Relaxed surfaces of Ta2C (P-3m1)

Miller indices refer to the conventional cell with roughly a = 3.1 Å, c = 4.9 Å. A slab's termination, or an adsorbate's site, needn't be the most stable one. Unless it was free, the lattice is the bulk crystal's, which may come from another functional.

A (0001) slab (3 C and 6 Ta atoms), relaxed in LDA:
9
Lattice="3.0762 0 0 -1.5381 2.6641 0 0 0 27.1569" pbc="T T F"
Ta 1.538 0.888 7.476
C 0 0 8.68
Ta 0 1.776 9.91
Ta 1.538 0.888 12.347
C 0 0 13.578
Ta 0 1.776 14.809
Ta 1.538 0.888 17.247
C 0 0 18.477
Ta 0 1.776 19.681

A (0001) slab with Ta4 beyond the crystal's formula (1 C and 6 Ta atoms), relaxed in LDA:
7
Lattice="3.0762 0 0 -1.5381 2.6641 0 0 0 27.1569" pbc="T T F"
Ta 1.75 0.765 7.82
Ta -0.593 2.119 9.976
Ta 1.553 0.879 12.346
C 0 0 13.578
Ta -0.015 1.785 14.81
Ta 2.132 0.545 17.181
Ta -0.212 1.899 19.337
